Relaxed point defects in ZnSnAl2P4 (I-42m)

Each is one defect in a periodic cell, named by the atoms that it adds and removes. Nearby atoms may have rearranged, and its site needn't be the most stable one. Unless it was free, the lattice is the bulk crystal's, which may come from another functional.

Zn in place of one Sn atom (Al12P24Sn5Zn7, charge -1, atomic moments summing to 0.6 μB), relaxed in r2SCAN:
48
Lattice="2.783 -8.3491 -5.5578 2.783 8.3491 -5.5578 8.3491 -2.783 5.5578" pbc="T T T"
Zn 5.568 -0.003 -11.108
Al 5.598 -2.756 -8.308
Al 8.315 -0.027 -8.31
Al 5.542 2.755 -8.307
P 4.117 -4.112 -7.013
P 6.932 -1.363 -6.965
P 4.196 1.369 -6.97
Sn 5.568 -5.569 -5.566
Zn 8.303 -2.734 -5.574
Sn 11.122 0.01 -5.551
Zn 2.832 2.736 -5.565
Sn 5.568 5.549 -5.562
Zn 2.819 -2.75 -5.522
Zn 5.559 -0.003 -5.502
Zn 8.3 2.744 -5.521
P 4.177 -1.385 -4.179
P 6.95 1.38 -4.178
P 4.119 -7.011 -4.113
P 7.009 -4.107 -4.118
P 12.584 -4.118 -4.11
P 9.675 -1.446 -4.108
P 4.123 4.111 -4.104
Al 8.34 -5.56 -2.779
Al 11.158 -2.757 -2.752
Al 5.518 -2.748 -2.816
Al 2.822 -0.048 -2.812
Al 8.305 0.034 -2.813
Al 5.604 2.739 -2.817
Al 11.138 2.775 -2.775
Al 8.346 5.566 -2.779
P 6.89 -6.895 -1.453
P 4.24 -4.233 -1.46
P 9.797 -4.233 -1.453
P 6.896 -1.341 -1.458
P 4.23 1.332 -1.462
P 9.806 1.31 -1.451
P 6.882 4.238 -1.453
P 9.796 -9.793 -1.446
P 1.338 -1.333 -1.448
Sn 8.342 -2.787 -0.001
Zn 5.553 -0.009 -0.012
Sn 8.352 2.784 0.005
P 9.808 -6.897 1.443
P 6.892 -4.244 1.447
P 4.227 -1.336 1.447
P 9.806 -1.345 1.445
P 6.893 1.329 1.441
Al 8.357 -0.001 2.777

Al in place of one P atom (Al13P23Sn6Zn6, charge -2), relaxed in r2SCAN:
48
Lattice="2.783 -8.3491 -5.5578 2.783 8.3491 -5.5578 8.3491 -2.783 5.5578" pbc="T T T"
Al 5.573 -2.746 -8.35
Al 8.409 -0.038 -8.308
Al 5.525 2.834 -8.305
P 4.15 -4.089 -7.048
P 7.046 -1.49 -6.961
P 4.071 1.473 -6.948
Zn 2.822 -2.787 -5.574
Sn 5.589 0.009 -5.58
Sn 5.494 -5.635 -5.505
Zn 8.367 -2.801 -5.515
P 12.586 -4.095 -4.164
Al 3.988 -7.143 -4.079
P 7.039 -4.126 -4.118
P 4.141 -1.436 -4.117
P 9.719 -1.433 -4.104
P 7.041 1.461 -4.125
P 4.123 4.141 -4.114
Al 8.326 -5.575 -2.772
Al 5.582 -2.808 -2.798
Al 11.16 -2.772 -2.78
Al 2.809 0.019 -2.782
Al 8.365 0.007 -2.786
Al 5.579 2.789 -2.794
P 9.773 -9.799 -1.5
P 9.814 -4.236 -1.458
P 1.339 -1.348 -1.511
P 6.911 -1.337 -1.463
P 4.257 1.366 -1.481
P 6.912 4.236 -1.452
P 6.939 -6.934 -1.41
P 4.217 -4.201 -1.432
P 9.785 1.357 -1.438
Sn 8.42 -8.337 0.025
Zn 5.571 -5.569 -0.045
Sn 8.364 -2.782 -0.01
Sn 2.787 -2.74 -0.002
Zn 5.542 -0.007 -0.031
Zn 11.1 0.015 0.034
Sn 8.313 2.775 0.037
P 6.896 -4.235 1.422
P 4.274 -1.357 1.449
P 9.799 -6.833 1.468
P 9.779 -1.325 1.465
P 6.857 1.306 1.451
Al 5.57 -2.792 2.746
Al 8.337 -5.558 2.754
Al 8.341 0.025 2.795
Zn 8.313 -2.818 5.429

Sn in place of one Zn atom (Al12P24Sn7Zn5, charge +2), loosely relaxed in r2SCAN:
48
Lattice="2.783 -8.3491 -5.5578 2.783 8.3491 -5.5578 8.3491 -2.783 5.5578" pbc="T T T"
Al 5.606 -2.816 -8.308
Al 8.386 -0.042 -8.297
Al 5.521 2.826 -8.298
P 4.109 -4.102 -6.996
P 7.009 -1.445 -6.999
P 4.115 1.449 -7.003
Sn 5.624 -5.514 -5.601
Zn 8.335 -2.784 -5.558
Sn 5.563 0.004 -5.553
Zn 8.331 2.772 -5.557
Sn 11.079 0.049 -5.513
Sn 5.605 5.515 -5.512
P 12.506 -4.188 -4.06
P 7.022 -4.104 -4.099
P 9.664 -1.454 -4.116
P 4.115 -1.449 -4.115
P 7.015 1.447 -4.115
P 4.104 4.096 -4.115
P 4.19 -6.937 -4.05
Al 8.352 -5.557 -2.78
Al 5.564 -2.772 -2.78
Al 2.824 0.044 -2.82
Al 8.331 -0.006 -2.785
Al 11.082 2.749 -2.82
Al 5.567 2.769 -2.79
Al 8.314 5.518 -2.813
Al 11.088 -2.742 -2.745
P 9.73 -9.726 -1.503
P 6.894 -6.885 -1.452
P 4.24 -4.231 -1.451
P 1.401 -1.402 -1.508
P 9.798 1.316 -1.455
P 9.792 -4.229 -1.446
P 6.897 -1.337 -1.45
P 4.249 1.325 -1.44
P 6.875 4.236 -1.449
Sn 8.296 2.731 -0.059
Zn 11.13 -5.536 -0.006
Sn 8.34 -2.781 -0.009
Sn 0.004 0.002 0.002
Zn 5.583 -0.015 -0.007
Zn 11.121 -0.01 -0.007
P 9.809 -6.88 1.436
P 6.891 -4.235 1.432
P 4.245 -1.328 1.442
P 9.795 -1.336 1.439
P 6.887 1.33 1.451
Al 8.394 0.039 2.738

Sn in place of one Zn atom (Al12P24Sn7Zn5, charge +1, atomic moments summing to 0.4 μB), relaxed in r2SCAN:
48
Lattice="2.783 -8.3491 -5.5578 2.783 8.3491 -5.5578 8.3491 -2.783 5.5578" pbc="T T T"
Al 5.605 -2.828 -8.284
Al 8.38 -0.033 -8.309
Al 5.53 2.81 -8.308
P 4.117 -4.109 -6.985
P 7.039 -1.46 -7.006
P 4.11 1.46 -6.997
Sn 5.597 -5.55 -5.577
Sn 5.578 -0.004 -5.58
Zn 8.347 -2.79 -5.545
Sn 11.089 0.048 -5.53
Zn 8.331 2.773 -5.55
Sn 5.61 5.526 -5.541
P 4.161 -6.971 -4.052
P 7.021 -4.112 -4.098
P 4.131 -1.444 -4.13
P 9.672 -1.449 -4.108
P 7.013 1.447 -4.114
P 4.111 4.111 -4.116
P 12.45 -4.236 -3.939
Al 8.35 -5.565 -2.776
Al 5.562 -2.774 -2.782
Al 2.855 0.047 -2.839
Al 8.339 0.001 -2.781
Al 5.574 2.787 -2.791
Al 11.11 2.752 -2.817
Al 8.313 5.555 -2.811
Al 11.07 -2.747 -2.712
P 9.708 -9.652 -1.557
P 1.482 -1.424 -1.578
P 4.246 -4.242 -1.453
P 6.9 -1.334 -1.451
P 9.801 1.336 -1.451
P 6.89 4.253 -1.453
P 6.885 -6.882 -1.446
P 9.773 -4.227 -1.426
P 4.258 1.341 -1.448
Zn 11.134 -5.538 -0.009
Sn 8.323 -2.785 0.017
Zn 5.575 -0.013 -0.022
Zn 11.123 0.003 -0.002
Sn 8.298 2.751 -0.028
Sn 11.07 5.493 -0.041
P 9.813 -6.888 1.428
P 4.238 -1.322 1.425
P 9.8 -1.325 1.442
P 6.874 1.324 1.44
P 6.879 -4.238 1.467
Al 8.391 0.065 2.727

Sn in place of one Al atom (Al11P24Sn7Zn6, charge -1), relaxed in r2SCAN:
48
Lattice="2.783 -8.3491 -5.5578 2.783 8.3491 -5.5578 8.3491 -2.783 5.5578" pbc="T T T"
Al 5.571 -2.775 -8.294
P 4.098 -4.109 -7.012
P 7.037 -1.424 -6.994
P 4.059 1.414 -6.903
Sn 11.025 -0.11 -5.68
Sn 5.597 -5.551 -5.625
Zn 8.375 -2.762 -5.568
Sn 5.478 5.521 -5.602
Sn 5.591 -0.024 -5.501
Zn 8.391 2.747 -5.512
Zn 2.776 2.842 -5.511
P 4.18 -7.09 -4.196
P 7.041 -4.103 -4.167
P 12.596 -4.098 -4.076
P 4.096 -1.479 -4.08
P 7.038 1.462 -4.071
P 9.646 -1.469 -4.021
P 4.088 4.102 -4.001
Al 5.598 -8.366 -2.779
Sn 2.791 -5.557 -2.788
Al 8.332 -5.551 -2.796
Al 5.622 -2.78 -2.806
Al 11.106 -2.793 -2.768
Al 2.768 0.023 -2.791
Al 8.368 0.005 -2.732
Al 5.578 2.802 -2.746
P 9.872 -9.847 -1.504
P 6.852 -6.829 -1.494
P 9.796 -4.245 -1.455
P 1.295 -1.262 -1.491
P 4.259 1.32 -1.468
P 4.388 -4.205 -1.397
P 6.896 -1.318 -1.44
P 9.826 1.36 -1.427
P 6.924 4.261 -1.44
Zn 11.113 -5.581 -0.008
Sn 8.342 -2.791 -0.018
Zn 5.533 -0.027 0.018
Sn 8.348 2.793 0.021
Zn 11.105 5.544 -0.019
P 9.674 -6.872 1.352
P 4.204 -1.368 1.432
P 9.811 -1.323 1.407
P 6.892 -4.233 1.452
P 6.885 1.325 1.465
Al 8.328 -5.536 2.788
Al 5.57 -2.78 2.759
Al 8.363 -0.017 2.76

Sn in place of one Al atom (Al11P24Sn7Zn6, charge -2, atomic moments summing to 0.4 μB), loosely relaxed in r2SCAN:
48
Lattice="2.783 -8.3491 -5.5578 2.783 8.3491 -5.5578 8.3491 -2.783 5.5578" pbc="T T T"
Al 5.567 -2.776 -8.301
P 4.098 -4.103 -7.001
P 7.052 -1.449 -6.995
P 4.063 1.418 -6.919
Sn 11.029 -0.067 -5.671
Sn 5.593 -5.578 -5.61
Sn 5.503 5.545 -5.594
Zn 8.369 -2.77 -5.542
Sn 5.578 -0.035 -5.527
Zn 8.377 2.747 -5.505
Zn 2.782 2.826 -5.511
P 4.22 -7.164 -4.189
P 7.032 -4.108 -4.141
P 12.586 -4.113 -4.092
P 4.098 -1.491 -4.068
P 7.03 1.45 -4.079
P 9.656 -1.462 -4.026
P 4.094 4.107 -4.017
Al 5.619 -8.393 -2.777
Al 8.333 -5.563 -2.788
Sn 2.8 -5.539 -2.847
Al 5.617 -2.775 -2.784
Al 11.117 -2.794 -2.774
Al 2.773 0.015 -2.797
Al 5.58 2.803 -2.756
Al 8.375 0.015 -2.737
P 9.857 -9.835 -1.478
P 6.841 -6.834 -1.492
P 9.804 -4.243 -1.471
P 1.3 -1.268 -1.495
P 4.267 1.319 -1.474
P 4.389 -4.191 -1.367
P 6.903 -1.297 -1.446
P 9.85 1.351 -1.433
P 6.904 4.275 -1.439
Zn 11.11 -5.554 -0.017
Sn 8.328 -2.808 -0.019
Zn 5.546 -0.018 0.01
Sn 8.326 2.768 0.001
Zn 11.109 5.528 -0.02
P 9.629 -6.792 1.32
P 4.241 -1.359 1.438
P 9.802 -1.327 1.417
P 6.866 -4.227 1.476
P 6.876 1.311 1.487
Al 8.314 -5.516 2.781
Al 5.564 -2.773 2.771
Al 8.356 -0.015 2.775

Al in place of one Zn atom (Al25P48Sn12Zn11, charge +1), relaxed in r2SCAN:
96
Lattice="-8.3491 -8.3491 -5.5578 8.3491 -8.3491 -5.5578 5.5661 -5.5661 11.1156" pbc="T T T"
P 1.336 -15.363 -9.679
Al -0.018 -13.901 -8.325
P 1.452 -18.146 -6.996
P -1.448 -15.243 -6.997
P -4.12 -12.575 -7.009
P 1.454 -12.588 -7.007
Zn 2.788 -13.913 -5.555
Sn 0 -11.133 -5.558
Sn 5.552 -11.146 -5.589
Zn 2.767 -8.351 -5.56
Sn 0.002 -16.694 -5.545
Sn -5.546 -11.148 -5.526
P 4.114 -18.153 -4.106
P 1.456 -15.241 -4.11
P -1.448 -12.584 -4.116
P 4.125 -12.574 -4.11
P -4.103 -9.674 -4.111
P 1.451 -9.685 -4.113
P 7.013 -9.683 -4.117
P -1.444 -7.015 -4.111
P 4.104 -7.019 -4.112
Al 2.789 -16.692 -2.777
Al 0.003 -13.911 -2.777
Al 5.57 -13.913 -2.774
Al -2.773 -11.136 -2.777
Al 2.783 -11.128 -2.777
Al 8.374 -11.142 -2.767
Al -5.553 -8.368 -2.766
Al 0.003 -8.351 -2.779
Al 5.555 -8.324 -2.765
Al -2.785 -5.578 -2.783
Al 2.773 -5.563 -2.775
P 4.243 -9.799 -1.451
P -1.33 -4.244 -1.451
P 4.233 -20.926 -1.441
P 1.342 -18.034 -1.448
P -1.327 -15.367 -1.448
P 4.233 -15.361 -1.443
P -4.231 -12.463 -1.449
P 1.336 -12.462 -1.446
P 6.903 -12.455 -1.449
P -1.33 -9.8 -1.447
P -4.237 -6.902 -1.444
P 1.336 -6.903 -1.446
Sn 2.769 -19.463 0.03
Zn 0.003 -16.698 -0.004
Zn 5.569 -16.686 -0.001
Sn -2.78 -13.916 -0.011
Sn 2.783 -13.907 0.003
Sn 8.356 -13.91 -0.002
Zn -5.558 -11.135 0.002
Zn 0.008 -11.126 -0.004
Zn 5.571 -11.129 0.001
Sn -2.779 -8.356 0.002
Sn 2.789 -8.349 0
Zn -0.002 -5.579 -0.004
Zn 5.561 -5.56 0.003
Al -0.001 -0.001 -0.001
P 4.237 -18.016 1.448
P 1.328 -15.364 1.447
P 6.901 -15.356 1.442
P -1.331 -12.464 1.437
P 4.236 -12.459 1.444
P 1.338 -9.799 1.444
P 6.902 -9.8 1.448
P -1.338 -6.896 1.445
P 4.236 -6.898 1.443
P 1.329 -4.245 1.445
P 9.808 -12.461 1.451
Al 2.782 -16.683 2.785
Al 8.338 -16.696 2.773
Al 0.014 -13.892 2.766
Al 5.568 -13.908 2.778
Al 11.123 -13.936 2.765
Al -2.758 -11.118 2.765
Al 2.794 -11.123 2.775
Al 8.35 -11.132 2.781
Al 0.007 -8.342 2.769
Al 5.568 -8.347 2.779
Al 2.79 -5.572 2.783
P -1.443 -15.25 4.12
P 4.123 -15.244 4.111
P 9.671 -15.244 4.108
P 1.465 -12.585 4.109
P 7.017 -12.576 4.112
P -1.449 -9.67 4.11
P 4.12 -9.677 4.115
P 1.45 -7.015 4.111
Sn 0.02 -11.117 5.527
Zn 2.8 -13.912 5.558
Sn 5.568 -11.127 5.56
Zn 2.773 -8.357 5.552
P 1.443 -9.688 7.008
P 7.018 -9.67 7.007
P 4.114 -7.018 6.993
Al 5.546 -8.356 8.325

Sn in place of one Al atom (Al23P48Sn13Zn12, charge +1), relaxed in r2SCAN:
96
Lattice="-8.3491 -8.3491 -5.5578 8.3491 -8.3491 -5.5578 5.5661 -5.5661 11.1156" pbc="T T T"
P 1.41 -15.443 -9.756
Sn 0 -13.92 -8.336
P 1.527 -12.513 -6.92
Sn 5.569 -11.139 -5.565
Zn 2.776 -8.352 -5.556
Zn -2.78 -8.346 -5.556
Zn 2.816 -13.947 -5.521
Sn -0.023 -11.095 -5.515
P 4.111 -18.151 -4.114
P 1.448 -15.249 -4.103
P -1.449 -12.586 -4.1
P 4.123 -12.577 -4.105
P -4.105 -9.689 -4.117
P 1.454 -9.668 -4.093
P 7.018 -9.688 -4.114
P -1.452 -7.019 -4.11
P 4.111 -7.018 -4.109
Al 2.786 -16.704 -2.778
Al -0.001 -13.919 -2.763
Al 5.575 -13.91 -2.779
Al -2.784 -11.135 -2.767
Al 2.778 -11.139 -2.771
Al 8.349 -11.142 -2.779
Al -5.528 -8.377 -2.753
Al 5.537 -8.387 -2.799
Al -0.002 -8.338 -2.765
Al -2.776 -5.569 -2.777
Al 2.774 -5.566 -2.777
P 4.239 -20.933 -1.452
P 4.228 -15.356 -1.459
P 1.33 -12.466 -1.441
P 6.901 -12.464 -1.443
P -1.332 -9.799 -1.445
P 4.223 -9.807 -1.438
P 9.8 -9.807 -1.448
P 6.819 -6.971 -1.358
P -4.225 -6.9 -1.441
P 1.335 -6.894 -1.438
P -1.329 -4.236 -1.447
P 4.229 -4.237 -1.444
Zn 5.589 -16.667 -0.043
Sn 2.782 -13.915 0.001
Sn 8.355 -13.914 -0.004
Zn -0.003 -11.133 0
Zn 5.558 -11.144 -0.005
Sn -2.776 -8.355 0.009
Sn 8.371 -8.392 0.041
Sn 2.776 -8.349 0.007
Zn -0.001 -5.566 0.002
Zn 5.528 -5.54 0.043
Sn 2.778 -2.787 0.008
P 4.161 -17.955 1.362
P 1.319 -15.364 1.436
P 6.897 -15.366 1.44
P -1.337 -12.463 1.443
P 4.236 -12.471 1.444
P 9.796 -12.465 1.447
P 1.33 -9.805 1.445
P -1.333 -6.896 1.445
P 1.331 -4.238 1.447
P 6.881 -9.817 1.453
P 4.222 -6.904 1.46
Al 2.744 -16.67 2.801
Al 8.378 -16.661 2.758
Al -0.007 -13.912 2.771
Al 5.57 -13.915 2.777
Al 11.136 -13.915 2.769
Al -2.783 -11.13 2.769
Al 2.793 -11.129 2.77
Al 8.337 -11.145 2.78
Al 5.56 -8.353 2.788
Al 0.004 -8.345 2.771
Al 2.777 -5.566 2.788
P 4.116 -15.246 4.11
P 9.691 -15.235 4.118
P 1.466 -12.593 4.094
P 7.014 -12.592 4.117
P -1.448 -9.682 4.103
P 4.114 -9.687 4.117
P 9.663 -9.678 4.1
P 1.448 -7.022 4.114
P 7.009 -7.018 4.113
P 4.114 -4.118 4.114
Sn 11.094 -11.157 5.518
Sn 0.044 -11.11 5.515
Sn 5.565 -11.137 5.56
Zn 8.334 -8.354 5.555
Zn 2.786 -8.349 5.554
Sn 5.562 -5.567 5.56
Zn 2.784 -2.792 5.56
P 1.455 -9.682 7.007
P 7.014 -9.686 7.001
P 4.115 -7.021 7.002
Al 5.565 -8.355 8.33
P 6.906 -6.911 9.659
Zn 5.544 -5.605 11.08

Al in place of one Sn atom (Al25P48Sn11Zn12, charge -1), relaxed in r2SCAN:
96
Lattice="-8.3491 -8.3491 -5.5578 8.3491 -8.3491 -5.5578 5.5661 -5.5661 11.1156" pbc="T T T"
P 1.33 -15.366 -9.663
Al -0.024 -13.951 -8.298
P -4.105 -12.587 -6.996
P 1.449 -12.586 -7.004
P -1.371 -15.325 -6.931
Zn 2.747 -19.442 -5.582
Al 0.001 -16.696 -5.555
Sn -0.001 -11.136 -5.557
Zn -2.793 -8.353 -5.551
Zn 8.347 -8.353 -5.55
Zn 2.745 -13.948 -5.534
Sn -5.558 -11.137 -5.546
Sn 5.564 -11.134 -5.546
P 1.372 -15.322 -4.181
P 4.109 -18.145 -4.112
P -1.449 -12.586 -4.113
P 4.105 -12.592 -4.114
P -4.128 -9.673 -4.096
P 1.452 -9.678 -4.115
P 7.011 -9.681 -4.105
P -1.447 -7.011 -4.118
P 4.129 -7.02 -4.1
Al 2.745 -16.673 -2.814
Al 0.023 -13.949 -2.815
Al 5.565 -13.91 -2.772
Al -2.783 -11.135 -2.784
Al 2.787 -11.13 -2.776
Al 0.002 -8.345 -2.779
Al -2.787 -5.569 -2.776
Al 2.792 -5.565 -2.777
Al 8.37 -11.093 -2.742
Al -5.605 -8.37 -2.738
Al 5.603 -8.323 -2.739
P 4.224 -15.372 -1.458
P 1.328 -12.473 -1.459
P -4.242 -12.452 -1.441
P 6.899 -12.457 -1.447
P -1.334 -9.797 -1.449
P 4.239 -9.798 -1.447
P 9.719 -9.72 -1.374
P -4.239 -6.897 -1.446
P 1.335 -6.895 -1.443
P -1.333 -4.232 -1.446
Sn 2.78 -19.475 0.004
Zn 0.001 -16.695 -0.01
Zn 5.551 -16.704 -0.002
Sn -2.783 -13.913 -0.011
Sn 2.79 -13.909 -0.008
Sn 8.346 -13.905 0
Zn -0.002 -11.14 -0.009
Zn 5.6 -11.096 0.022
Sn -2.791 -8.347 0
Sn 2.794 -8.348 0
Zn 0.006 -5.558 0.008
Zn 5.603 -5.603 -0.022
P 1.338 -15.363 1.442
P 6.895 -15.367 1.44
P -1.337 -12.464 1.447
P 4.242 -12.456 1.44
P 9.797 -12.457 1.445
P 1.331 -9.801 1.441
P 6.976 -9.722 1.373
P -1.336 -6.896 1.445
P 4.238 -6.897 1.447
P 4.238 -18.041 1.459
P 1.327 -4.221 1.461
Al 8.326 -11.093 2.743
Al 5.604 -8.371 2.739
Al 2.786 -16.699 2.781
Al 8.343 -16.698 2.783
Al 0.003 -13.915 2.776
Al 5.569 -13.91 2.778
Al 11.128 -13.908 2.776
Al -2.79 -11.125 2.778
Al 2.789 -11.129 2.776
Al 0 -8.348 2.777
Al 2.788 -5.561 2.777
P -1.443 -15.25 4.115
P 4.116 -15.242 4.114
P 9.685 -15.249 4.112
P 1.452 -12.579 4.11
P 7.028 -12.574 4.102
P 12.583 -12.582 4.114
P -1.448 -9.682 4.114
P 4.127 -9.674 4.099
P 9.683 -9.682 4.107
P 1.449 -7.012 4.11
P 7.014 -7.014 4.103
Sn 5.573 -11.129 5.547
Zn 2.788 -8.349 5.549
Zn 8.359 -13.906 5.559
Sn -0.004 -11.137 5.567
P 1.452 -9.677 7.002
P 7.02 -9.68 7.004
P 4.117 -7.013 7.003
Al 5.568 -8.347 8.339

Zn in place of one Al atom (Al23P48Sn12Zn13, charge -1), relaxed in r2SCAN:
96
Lattice="-8.3491 -8.3491 -5.5578 8.3491 -8.3491 -5.5578 5.5661 -5.5661 11.1156" pbc="T T T"
P 1.33 -15.374 -9.664
Zn -0.003 -13.916 -8.338
P 1.449 -18.14 -7.003
P -4.115 -12.582 -7.005
P 1.458 -12.585 -7.01
Zn 2.773 -13.895 -5.568
Sn -5.562 -11.132 -5.562
Sn 0.025 -11.149 -5.577
Sn 5.565 -11.123 -5.554
Zn -2.787 -8.358 -5.564
Zn -8.323 -8.34 -5.549
Zn 2.789 -8.348 -5.548
P 4.113 -18.151 -4.111
P 1.444 -15.251 -4.123
P -1.447 -12.588 -4.125
P 4.117 -12.579 -4.11
P -4.111 -9.691 -4.108
P 1.445 -9.679 -4.107
P 7.015 -9.675 -4.113
P -1.456 -7.02 -4.11
P 4.123 -7.015 -4.111
Al 2.77 -16.696 -2.787
Al -0.002 -13.919 -2.79
Al 5.565 -13.906 -2.779
Al -2.772 -11.142 -2.79
Al 2.775 -11.133 -2.778
Al 8.351 -11.12 -2.778
Al -5.575 -8.341 -2.8
Al 0.001 -8.35 -2.777
Al 5.574 -8.339 -2.755
Al -2.793 -5.564 -2.78
Al 2.791 -5.568 -2.78
P 4.229 -15.36 -1.46
P 4.236 -20.924 -1.435
P -4.231 -12.462 -1.444
P 1.326 -12.471 -1.447
P 6.905 -12.464 -1.447
P -1.336 -9.8 -1.445
P 4.226 -9.809 -1.448
P -4.236 -6.901 -1.444
P 1.331 -6.895 -1.445
P 6.889 -6.896 -1.449
P -1.337 -4.233 -1.447
Sn 2.798 -19.454 0.021
Zn 5.537 -16.706 0.003
Sn 2.78 -13.92 -0.001
Sn 8.343 -13.918 0.011
Zn -0.004 -11.136 -0.002
Zn 5.564 -11.134 -0.002
Zn 11.123 -11.129 -0.003
Sn 2.784 -8.35 -0.003
Sn -2.789 -8.347 0.002
Sn 8.32 -8.335 -0.018
Zn -0.004 -5.565 0.001
Zn 5.566 -5.592 -0.011
P 4.234 -18.021 1.449
P 1.321 -15.362 1.443
P 6.895 -15.373 1.444
P -1.341 -12.46 1.447
P 4.234 -12.469 1.443
P 9.8 -12.466 1.449
P 1.333 -9.801 1.444
P 6.897 -9.807 1.449
P 1.33 -4.23 1.447
P -1.333 -6.899 1.45
P 4.222 -6.9 1.456
Al 2.79 -16.706 2.757
Al 8.34 -16.704 2.804
Al -0.001 -13.911 2.777
Al 5.562 -13.927 2.78
Al 11.142 -13.906 2.79
Al -2.785 -11.126 2.792
Al 2.782 -11.138 2.778
Al 8.345 -11.132 2.78
Al -0.004 -8.357 2.786
Al 5.564 -8.355 2.777
Al 2.778 -5.563 2.783
P 4.114 -15.256 4.113
P 9.688 -15.237 4.111
P 1.451 -12.581 4.107
P 7.015 -12.59 4.111
P -1.447 -9.683 4.123
P 4.114 -9.686 4.112
P 9.678 -9.688 4.105
P 1.446 -7.014 4.113
P 7.014 -7.018 4.109
Sn -0.015 -11.16 5.579
Sn 5.564 -11.141 5.557
Zn 2.77 -8.358 5.559
Zn 8.348 -8.355 5.551
Sn 5.566 -5.569 5.558
P 1.44 -9.681 7.005
P 7.012 -9.688 7
P 4.11 -7.018 7.001
Al 5.565 -8.352 8.334
P 6.898 -6.904 9.661
